Relaxed structures from a DFT study of BOC(CH3)(CHC(CH3)(O)) adsorbed on Ir(211)

They can include metastable forms and reference structures, such as a clean host or a free molecule. Learned potentials proposed many of the starting structures, and made any amorphous part.

A slab (BC5H7Ir72O2), relaxed in rev-vdW-DF2 with the first 36 atoms held:
87
Lattice="10.5678 0 0 -2.1136 10.3543 0 0 0 27.5" pbc="T T F"
Ir 9.511 0.863 6
Ir 7.397 2.589 6
Ir 5.284 4.314 6
Ir 3.17 6.04 6
Ir 1.057 7.766 6
Ir -1.057 9.492 6
Ir 3.523 0 6.788
Ir 1.409 1.726 6.788
Ir -0.705 3.451 6.788
Ir 7.75 5.177 6.788
Ir 5.636 6.903 6.788
Ir 3.523 8.629 6.788
Ir 5.988 0.863 7.575
Ir 3.875 2.589 7.575
Ir 1.761 4.314 7.575
Ir -0.352 6.04 7.575
Ir 8.102 7.766 7.575
Ir 5.988 9.492 7.575
Ir 0 0 8.363
Ir 8.454 1.726 8.363
Ir 6.341 3.451 8.363
Ir 4.227 5.177 8.363
Ir 2.114 6.903 8.363
Ir 0 8.629 8.363
Ir 2.466 0.863 9.151
Ir 0.352 2.589 9.151
Ir 8.806 4.314 9.151
Ir 6.693 6.04 9.151
Ir 4.579 7.766 9.151
Ir 2.466 9.492 9.151
Ir 7.045 0 9.938
Ir 4.932 1.726 9.938
Ir 2.818 3.451 9.938
Ir 0.705 5.177 9.938
Ir -1.409 6.903 9.938
Ir 7.045 8.629 9.938
Ir 9.503 0.839 10.713
Ir 7.381 2.573 10.705
Ir 5.261 4.295 10.714
Ir 3.152 6.014 10.718
Ir 1.044 7.747 10.719
Ir -1.069 9.473 10.708
Ir 7.725 5.155 11.449
Ir 1.386 1.69 11.463
Ir 9.842 3.422 11.452
Ir 5.615 6.881 11.46
Ir 3.505 8.602 11.462
Ir 1.396 10.335 11.454
Ir -0.349 6.052 12.246
Ir 5.993 0.867 12.29
Ir 3.903 2.574 12.296
Ir 1.77 4.31 12.256
Ir 8.102 7.783 12.252
Ir 5.964 9.502 12.264
Ir 8.476 1.747 13.105
Ir 6.347 3.436 13.121
Ir 4.231 5.174 13.141
Ir -0.011 8.636 13.138
Ir 2.114 6.909 13.158
Ir 0.011 0.028 13.284
Ir 2.464 0.85 13.781
Ir 0.36 2.628 13.786
Ir 8.805 4.324 13.771
Ir 6.674 5.977 13.771
Ir 4.57 7.729 13.775
Ir 2.439 9.453 13.76
Ir 2.756 3.41 14.505
Ir 0.653 5.134 14.5
Ir 9.087 6.832 14.492
Ir 7.008 8.505 14.499
Ir 7.062 0.028 14.584
Ir 4.861 1.666 14.557
B 9.259 0.277 14.957
H 8.098 3.183 15.958
O 9.203 0.799 16.26
C 7.808 1.083 16.314
O 4.807 1.138 16.592
C 7.591 2.52 16.679
H 6.535 2.802 16.733
C 6.927 0.002 16.756
C 5.551 0.263 17.139
H 5.284 9.49 17.228
H 8.07 2.677 17.663
H 2.627 8.768 17.77
C 2.814 9.768 18.202
H 1.853 10.193 18.515
H 3.484 9.633 19.062

A slab (BC5H7Ir72O2), relaxed in rev-vdW-DF2 with the first 36 atoms held:
87
Lattice="10.5678 0 0 -2.1136 10.3543 0 0 0 27.5" pbc="T T F"
Ir 9.511 0.863 6
Ir 7.397 2.589 6
Ir 5.284 4.314 6
Ir 3.17 6.04 6
Ir 1.057 7.766 6
Ir -1.057 9.492 6
Ir 3.523 0 6.788
Ir 1.409 1.726 6.788
Ir -0.705 3.451 6.788
Ir 7.75 5.177 6.788
Ir 5.636 6.903 6.788
Ir 3.523 8.629 6.788
Ir 5.988 0.863 7.575
Ir 3.875 2.589 7.575
Ir 1.761 4.314 7.575
Ir -0.352 6.04 7.575
Ir 8.102 7.766 7.575
Ir 5.988 9.492 7.575
Ir 0 0 8.363
Ir 8.454 1.726 8.363
Ir 6.341 3.451 8.363
Ir 4.227 5.177 8.363
Ir 2.114 6.903 8.363
Ir 0 8.629 8.363
Ir 2.466 0.863 9.151
Ir 0.352 2.589 9.151
Ir 8.806 4.314 9.151
Ir 6.693 6.04 9.151
Ir 4.579 7.766 9.151
Ir 2.466 9.492 9.151
Ir 7.045 0 9.938
Ir 4.932 1.726 9.938
Ir 2.818 3.451 9.938
Ir 0.705 5.177 9.938
Ir -1.409 6.903 9.938
Ir 7.045 8.629 9.938
Ir 9.498 0.841 10.716
Ir 7.375 2.575 10.699
Ir 5.266 4.299 10.711
Ir 3.152 6.019 10.717
Ir 1.043 7.748 10.718
Ir -1.069 9.468 10.706
Ir 7.73 5.159 11.447
Ir 1.383 1.69 11.464
Ir 9.838 3.417 11.457
Ir 5.617 6.883 11.463
Ir 3.506 8.606 11.462
Ir 1.397 10.334 11.451
Ir 6.013 0.853 12.283
Ir 3.891 2.59 12.257
Ir 1.764 4.32 12.251
Ir -0.356 6.058 12.253
Ir 8.09 7.795 12.285
Ir 5.976 9.485 12.277
Ir 6.355 3.444 13.126
Ir 4.232 5.176 13.144
Ir -0.01 8.642 13.132
Ir 0.021 0.018 13.243
Ir 8.47 1.74 13.152
Ir 2.116 6.911 13.156
Ir 2.473 0.853 13.782
Ir 0.374 2.63 13.787
Ir 8.801 4.314 13.776
Ir 6.682 5.99 13.762
Ir 4.552 7.73 13.772
Ir 2.434 9.473 13.772
Ir 4.849 1.672 14.495
Ir 2.782 3.392 14.499
Ir 0.651 5.133 14.501
Ir 9.115 6.814 14.493
Ir 6.99 0.019 14.617
Ir 7.026 8.537 14.555
B 9.232 0.44 14.835
O 9.221 0.843 16.186
H 7.681 3.029 16.206
C 7.818 0.895 16.38
O 6.653 8.285 16.595
C 5.001 10.026 16.769
C 7.376 2.23 16.899
H 6.284 2.272 17.031
C 5.696 8.827 17.21
H 4.061 10.209 17.299
H 7.87 2.411 17.871
H 4.223 7.773 18.312
C 5.239 8.17 18.476
H 5.908 7.345 18.742
H 5.173 8.896 19.3

A slab (BC5H7Ir72O2), relaxed in rev-vdW-DF2 with the first 36 atoms held:
87
Lattice="10.5678 0 0 -2.1136 10.3543 0 0 0 27.5" pbc="T T F"
Ir 9.511 0.863 6
Ir 7.397 2.589 6
Ir 5.284 4.314 6
Ir 3.17 6.04 6
Ir 1.057 7.766 6
Ir -1.057 9.492 6
Ir 3.523 0 6.788
Ir 1.409 1.726 6.788
Ir -0.705 3.451 6.788
Ir 7.75 5.177 6.788
Ir 5.636 6.903 6.788
Ir 3.523 8.629 6.788
Ir 5.988 0.863 7.575
Ir 3.875 2.589 7.575
Ir 1.761 4.314 7.575
Ir -0.352 6.04 7.575
Ir 8.102 7.766 7.575
Ir 5.988 9.492 7.575
Ir 0 0 8.363
Ir 8.454 1.726 8.363
Ir 6.341 3.451 8.363
Ir 4.227 5.177 8.363
Ir 2.114 6.903 8.363
Ir 0 8.629 8.363
Ir 2.466 0.863 9.151
Ir 0.352 2.589 9.151
Ir 8.806 4.314 9.151
Ir 6.693 6.04 9.151
Ir 4.579 7.766 9.151
Ir 2.466 9.492 9.151
Ir 7.045 0 9.938
Ir 4.932 1.726 9.938
Ir 2.818 3.451 9.938
Ir 0.705 5.177 9.938
Ir -1.409 6.903 9.938
Ir 7.045 8.629 9.938
Ir 9.504 0.854 10.703
Ir 7.377 2.575 10.708
Ir 5.261 4.296 10.721
Ir 3.162 6.026 10.712
Ir 1.042 7.747 10.716
Ir -1.057 9.47 10.703
Ir 1.401 1.706 11.477
Ir 9.853 3.424 11.462
Ir 7.721 5.152 11.471
Ir 5.617 6.879 11.454
Ir 3.502 8.609 11.457
Ir 1.382 10.337 11.47
Ir 1.795 4.321 12.243
Ir 6.002 9.492 12.236
Ir 5.988 0.869 12.258
Ir 3.898 2.581 12.315
Ir -0.348 6.051 12.251
Ir 8.098 7.781 12.273
Ir 8.431 1.749 13.065
Ir 6.337 3.461 13.131
Ir 0.003 8.612 13.131
Ir 8.43 10.323 13.106
Ir 4.226 5.178 13.178
Ir 2.121 6.916 13.152
Ir 8.806 4.311 13.781
Ir 6.681 6.048 13.796
Ir 4.574 7.733 13.769
Ir 2.415 9.475 13.768
Ir 2.465 0.848 13.897
Ir 0.314 2.617 13.859
Ir 2.757 3.446 14.527
Ir 0.65 5.126 14.498
Ir 9.113 6.83 14.503
Ir 4.895 10.284 14.485
Ir 4.912 1.654 14.626
Ir 6.987 8.633 14.571
B 0.435 0.788 14.967
H 8.394 1.658 16.03
O -0.077 0.423 16.171
C 8.086 0.617 16.185
C 7.141 10.002 16.279
O 5.873 1.573 16.418
C 6.671 0.451 16.531
H 2.896 9.636 17.192
H 4.448 8.765 17.269
C 3.967 9.738 17.414
H 8.221 8.591 17.486
C 7.275 9.147 17.524
H 6.452 8.428 17.618
H 7.281 9.794 18.419
H 4.076 10.04 18.471

A slab (BC5H7Ir72O2), relaxed in rev-vdW-DF2 with the first 36 atoms held:
87
Lattice="10.5678 0 0 -2.1136 10.3543 0 0 0 27.5" pbc="T T F"
Ir 9.511 0.863 6
Ir 7.397 2.589 6
Ir 5.284 4.314 6
Ir 3.17 6.04 6
Ir 1.057 7.766 6
Ir -1.057 9.492 6
Ir 3.523 0 6.788
Ir 1.409 1.726 6.788
Ir -0.705 3.451 6.788
Ir 7.75 5.177 6.788
Ir 5.636 6.903 6.788
Ir 3.523 8.629 6.788
Ir 5.988 0.863 7.575
Ir 3.875 2.589 7.575
Ir 1.761 4.314 7.575
Ir -0.352 6.04 7.575
Ir 8.102 7.766 7.575
Ir 5.988 9.492 7.575
Ir 0 0 8.363
Ir 8.454 1.726 8.363
Ir 6.341 3.451 8.363
Ir 4.227 5.177 8.363
Ir 2.114 6.903 8.363
Ir 0 8.629 8.363
Ir 2.466 0.863 9.151
Ir 0.352 2.589 9.151
Ir 8.806 4.314 9.151
Ir 6.693 6.04 9.151
Ir 4.579 7.766 9.151
Ir 2.466 9.492 9.151
Ir 7.045 0 9.938
Ir 4.932 1.726 9.938
Ir 2.818 3.451 9.938
Ir 0.705 5.177 9.938
Ir -1.409 6.903 9.938
Ir 7.045 8.629 9.938
Ir 9.497 0.845 10.727
Ir 7.373 2.577 10.693
Ir 5.266 4.301 10.71
Ir 3.166 6.036 10.701
Ir 1.044 7.747 10.716
Ir -1.068 9.467 10.7
Ir 7.731 5.153 11.45
Ir 1.381 1.7 11.469
Ir 9.852 3.417 11.466
Ir 5.619 6.887 11.461
Ir 3.509 8.61 11.46
Ir 1.393 10.334 11.453
Ir 1.784 4.345 12.23
Ir 6.019 0.853 12.283
Ir 3.883 2.594 12.254
Ir -0.349 6.046 12.25
Ir 8.097 7.8 12.282
Ir 5.986 9.484 12.303
Ir 6.351 3.455 13.122
Ir 4.227 5.169 13.143
Ir -0.005 8.64 13.13
Ir 8.438 1.724 13.17
Ir 2.111 6.905 13.155
Ir -2.106 10.33 13.25
Ir 2.478 0.841 13.781
Ir 8.792 4.318 13.776
Ir 6.687 6.008 13.765
Ir 4.545 7.727 13.779
Ir 2.432 9.475 13.776
Ir 0.354 2.59 13.863
Ir 4.844 1.676 14.494
Ir 2.768 3.377 14.494
Ir 0.647 5.113 14.496
Ir 9.129 6.807 14.49
Ir 7.012 8.502 14.548
Ir 4.854 10.341 14.599
B 9.694 1.16 14.832
O 9.283 0.92 16.132
H 7.686 3.062 16.106
C 7.868 0.919 16.264
O 6.755 8.352 16.587
C 7.387 2.249 16.786
C 5.086 10.064 16.757
H 6.291 2.269 16.89
C 5.782 8.88 17.202
H 4.168 10.269 17.316
H 7.852 2.432 17.771
H 4.341 7.737 18.257
C 5.323 8.2 18.456
H 6.031 7.414 18.743
H 5.185 8.916 19.277

A slab (BC5H7Ir72O2), relaxed in rev-vdW-DF2 with the first 36 atoms held:
87
Lattice="10.5678 0 0 -2.1136 10.3543 0 0 0 27.5" pbc="T T F"
Ir 9.511 0.863 6
Ir 7.397 2.589 6
Ir 5.284 4.314 6
Ir 3.17 6.04 6
Ir 1.057 7.766 6
Ir -1.057 9.492 6
Ir 3.523 0 6.788
Ir 1.409 1.726 6.788
Ir -0.705 3.451 6.788
Ir 7.75 5.177 6.788
Ir 5.636 6.903 6.788
Ir 3.523 8.629 6.788
Ir 5.988 0.863 7.575
Ir 3.875 2.589 7.575
Ir 1.761 4.314 7.575
Ir -0.352 6.04 7.575
Ir 8.102 7.766 7.575
Ir 5.988 9.492 7.575
Ir 0 0 8.363
Ir 8.454 1.726 8.363
Ir 6.341 3.451 8.363
Ir 4.227 5.177 8.363
Ir 2.114 6.903 8.363
Ir 0 8.629 8.363
Ir 2.466 0.863 9.151
Ir 0.352 2.589 9.151
Ir 8.806 4.314 9.151
Ir 6.693 6.04 9.151
Ir 4.579 7.766 9.151
Ir 2.466 9.492 9.151
Ir 7.045 0 9.938
Ir 4.932 1.726 9.938
Ir 2.818 3.451 9.938
Ir 0.705 5.177 9.938
Ir -1.409 6.903 9.938
Ir 7.045 8.629 9.938
Ir 9.503 0.849 10.72
Ir 7.385 2.577 10.705
Ir 5.274 4.299 10.713
Ir 3.161 6.024 10.714
Ir 1.038 7.746 10.714
Ir -1.065 9.47 10.701
Ir 1.376 1.702 11.491
Ir 9.858 3.404 11.503
Ir 7.743 5.16 11.452
Ir 5.614 6.874 11.461
Ir 3.496 8.594 11.466
Ir 1.391 10.337 11.454
Ir 3.875 2.585 12.236
Ir 5.984 9.483 12.233
Ir 6.002 0.866 12.255
Ir 1.759 4.312 12.255
Ir -0.323 6.03 12.279
Ir 8.108 7.773 12.25
Ir 6.351 3.441 13.136
Ir 2.112 6.894 13.137
Ir -0.006 8.635 13.138
Ir 0.006 0.01 13.183
Ir 8.461 1.718 13.182
Ir 4.227 5.167 13.155
Ir 2.499 0.826 13.765
Ir 8.79 4.345 13.773
Ir 6.664 5.996 13.767
Ir 4.572 7.75 13.782
Ir 2.438 9.464 13.777
Ir 0.327 2.603 13.983
Ir 4.905 1.644 14.491
Ir 2.862 3.431 14.542
Ir 9.07 6.871 14.492
Ir 6.998 8.561 14.507
Ir 4.88 10.284 14.507
Ir 0.652 5.218 14.575
B 9.16 0.377 14.905
C -0.414 2.221 16.049
O 9.619 0.924 16.098
C 1.018 2.27 16.126
H 8.25 3.21 16.228
H 1.506 1.301 16.275
O 1.289 4.684 16.411
C 1.87 3.442 16.459
C 9.223 3.176 16.747
H 9.634 4.184 16.844
H 3.334 2.311 17.582
C 2.83 3.287 17.617
H 3.586 4.083 17.592
H 9.039 2.762 17.755
H 2.273 3.367 18.568
